Relaxed surfaces of RbNaCa2Re2O10 (P4/nmm)

Miller indices refer to the conventional cell with roughly a = 5.6 Å, c = 18.0 Å. A slab's termination, or an adsorbate's site, needn't be the most stable one. Unless it was free, the lattice is the bulk crystal's, which may come from another functional.

A (001) slab (4 Ca, 2 Na, 20 O, 2 Rb and 4 Re atoms), relaxed in r2SCAN:
32
Lattice="5.5554 0 0 0 5.5554 0 0 0 31.6308" pbc="T T F"
O 4.167 4.167 7.959
Rb 1.389 1.389 8.523
Re 4.167 4.167 9.687
O 2.929 2.929 10.23
O 5.405 2.929 10.23
O 2.929 5.405 10.23
O 5.405 5.405 10.23
Ca 4.167 1.389 11.648
Ca 1.389 4.167 11.648
O 0.148 0.148 13.059
O 2.63 0.148 13.059
O 0.148 2.63 13.059
O 2.63 2.63 13.059
Re 1.389 1.389 13.601
Na 4.167 4.167 14.042
O 1.389 1.389 15.32
O 4.167 4.167 16.311
Na 1.389 1.389 17.589
Re 4.167 4.167 18.03
O 2.925 2.925 18.572
O 5.408 2.925 18.572
O 2.925 5.408 18.572
O 5.408 5.408 18.572
Ca 4.167 1.389 19.983
Ca 1.389 4.167 19.983
O 0.151 0.151 21.401
O 2.627 0.151 21.401
O 0.151 2.627 21.401
O 2.627 2.627 21.401
Re 1.389 1.389 21.943
Rb 4.167 4.167 23.108
O 1.389 1.389 23.672

A (102) slab (12 Ca, 6 Na, 60 O, 6 Rb and 12 Re atoms), relaxed in r2SCAN:
96
Lattice="5.5554 0 0 0 21.2104 0 0 0 29.5883" pbc="T T F"
O 0.122 19.958 8.226
O 2.656 19.958 8.226
Rb 4.167 1.089 8.398
Na 4.167 11.628 8.634
O 0.121 9.96 8.824
O 2.657 9.96 8.824
Ca 4.167 18.34 8.952
O 4.167 13.798 9.057
O 2.941 16.385 9.338
O 5.392 16.385 9.338
Ca 4.167 8.266 9.396
O 4.167 3.661 9.459
Re 1.389 19.983 9.506
O 2.936 6.279 9.67
O 5.397 6.279 9.67
Re 4.167 15.224 10.04
O 1.389 0.407 10.128
Re 1.389 9.869 10.121
Re 4.167 5.134 10.382
O 0.175 18.993 10.506
O 2.603 18.993 10.506
O 1.389 11.406 10.903
O 0.162 8.794 11.01
O 2.615 8.794 11.01
Ca 1.389 16.881 11.054
O 2.924 14.975 11.371
O 5.409 14.975 11.371
Ca 1.389 6.729 11.461
O 2.936 4.905 11.727
O 5.397 4.905 11.727
Rb 1.389 2.624 12.069
Na 1.389 13.343 12.149
Na 4.167 8.758 12.827
Rb 4.167 19.47 12.771
O 0.155 17.201 13.127
O 2.623 17.201 13.127
Ca 4.167 15.356 13.418
O 0.147 7.103 13.529
O 2.631 7.103 13.529
Ca 4.167 5.25 13.789
O 4.167 10.787 13.806
O 2.924 13.362 13.966
O 5.409 13.362 13.966
O 4.167 0.652 14.212
O 2.929 3.235 14.354
O 5.404 3.235 14.354
Re 1.389 17.008 14.465
Re 4.167 12.241 14.725
Re 1.389 6.898 14.864
Re 4.167 2.132 15.124
O 0.151 15.904 15.234
O 2.627 15.904 15.234
O 1.389 18.487 15.377
O 0.146 5.778 15.622
O 2.631 5.778 15.622
O 1.389 8.352 15.782
Ca 1.389 13.889 15.799
O 2.925 12.036 16.06
O 5.408 12.036 16.06
Ca 1.389 3.784 16.17
O 2.933 1.939 16.461
O 5.401 1.939 16.461
Na 1.389 10.382 16.761
Rb 1.389 20.88 16.817
Na 4.167 5.797 17.439
Rb 4.167 16.515 17.519
O 0.158 14.234 17.862
O 2.619 14.234 17.862
Ca 4.167 12.41 18.127
O 0.146 4.164 18.218
O 2.631 4.164 18.218
Ca 4.167 2.258 18.535
O 2.94 10.346 18.578
O 5.393 10.346 18.578
O 4.167 7.733 18.686
O 2.953 0.146 19.082
O 5.38 0.146 19.082
Re 1.389 14.005 19.206
Re 1.389 3.915 19.548
Re 4.167 9.271 19.467
O 4.167 18.732 19.461
O 0.159 12.86 19.919
O 2.619 12.86 19.919
O 1.389 15.478 20.129
Re 4.167 20.367 20.082
Ca 1.389 10.874 20.193
O 0.164 2.755 20.251
O 2.614 2.755 20.251
O 1.389 5.342 20.532
Ca 1.389 0.8 20.636
O 2.899 9.18 20.764
O 5.434 9.18 20.764
Na 1.389 7.511 20.954
Rb 1.389 18.051 21.19
O 2.899 20.392 21.363
O 5.434 20.392 21.363

A (112) slab (12 Ca, 6 Na, 60 O, 6 Rb and 12 Re atoms), relaxed in r2SCAN with the first 38 atoms held:
96
Lattice="7.8565 0 0 0 19.7016 0 0 0 29.0598" pbc="T T F"
Re 3.928 10.166 12.087
O 2.181 10.664 12.303
O 5.675 10.664 12.303
O 2.181 2.771 13.154
O 5.675 2.771 13.154
Re 3.928 3.269 13.371
O 1.756 13.257 13.43
O 6.101 13.257 13.43
Re 0 13.754 13.647
O 0 19.18 13.637
Na 3.928 14.159 13.823
Rb 0 4.383 13.855
O 3.928 9.968 13.905
O 3.928 19.014 14.019
O 3.928 4.863 14.064
O 0 9.794 14.303
O 0 15.33 14.332
Ca 1.964 0.69 14.391
Ca 5.892 0.69 14.391
Ca 1.964 11.179 14.669
Ca 5.892 11.179 14.669
O 3.928 16.24 14.728
O 3.928 2.075 14.756
O 0 7.006 14.996
O 0 12.557 15.04
O 0 1.901 15.155
Rb 3.928 7.486 15.205
Na 0 17.412 15.237
O 3.928 12.39 15.423
Re 3.928 17.817 15.413
O 2.173 18.314 15.629
O 5.684 18.314 15.629
Re 0 8.6 15.689
O 1.747 9.098 15.905
O 6.11 9.098 15.905
O 1.747 1.205 16.757
O 6.11 1.205 16.757
Re 0 1.703 16.973
O 3.928 16.246 8.533
O 0 6.537 9.102
O 1.575 4.485 9.64
O 6.281 4.485 9.64
O 2.268 14.711 9.791
O 5.588 14.711 9.791
Rb 3.928 5.965 10.007
Re 3.928 15.426 10.047
Re 0 5.164 10.183
Na 0 15.612 10.196
O 0 0.896 10.426
O 3.928 11.354 10.69
Ca 1.766 2.465 10.917
Ca 6.091 2.465 10.917
O 3.928 16.768 11.147
O 0 17.817 11.105
Ca 2.17 12.904 11.195
Ca 5.687 12.904 11.195
O 0 3.565 11.374
O 3.928 8.565 11.419
O 3.928 3.317 11.501
Rb 0 8.828 11.617
O 3.928 14.092 11.585
O 0 6.125 11.661
O 0 13.805 11.782
Na 3.928 18.822 11.8
Re 0 19.393 11.796
O 1.774 0.189 11.996
O 6.082 0.189 11.996
O 2.154 11.68 17.064
O 5.703 11.68 17.064
Re 3.928 12.177 17.263
Na 0 12.749 17.26
O 3.928 17.766 17.278
Rb 3.928 3.041 17.442
O 3.928 5.744 17.399
O 0 17.479 17.475
O 0 3.304 17.641
O 0 8.552 17.559
O 3.928 8.304 17.686
O 0 14.803 17.913
Ca 1.758 18.667 17.865
Ca 6.098 18.667 17.865
O 3.928 13.753 17.955
Ca 2.163 9.405 18.143
Ca 5.694 9.405 18.143
O 0 0.515 18.37
O 3.928 10.973 18.634
Re 3.928 6.705 18.877
Na 3.928 15.959 18.863
Re 0 16.144 19.013
Rb 0 5.904 19.053
O 1.66 16.86 19.269
O 6.196 16.86 19.269
O 2.353 7.384 19.42
O 5.504 7.384 19.42
O 3.928 5.333 19.958
O 0 15.325 20.527
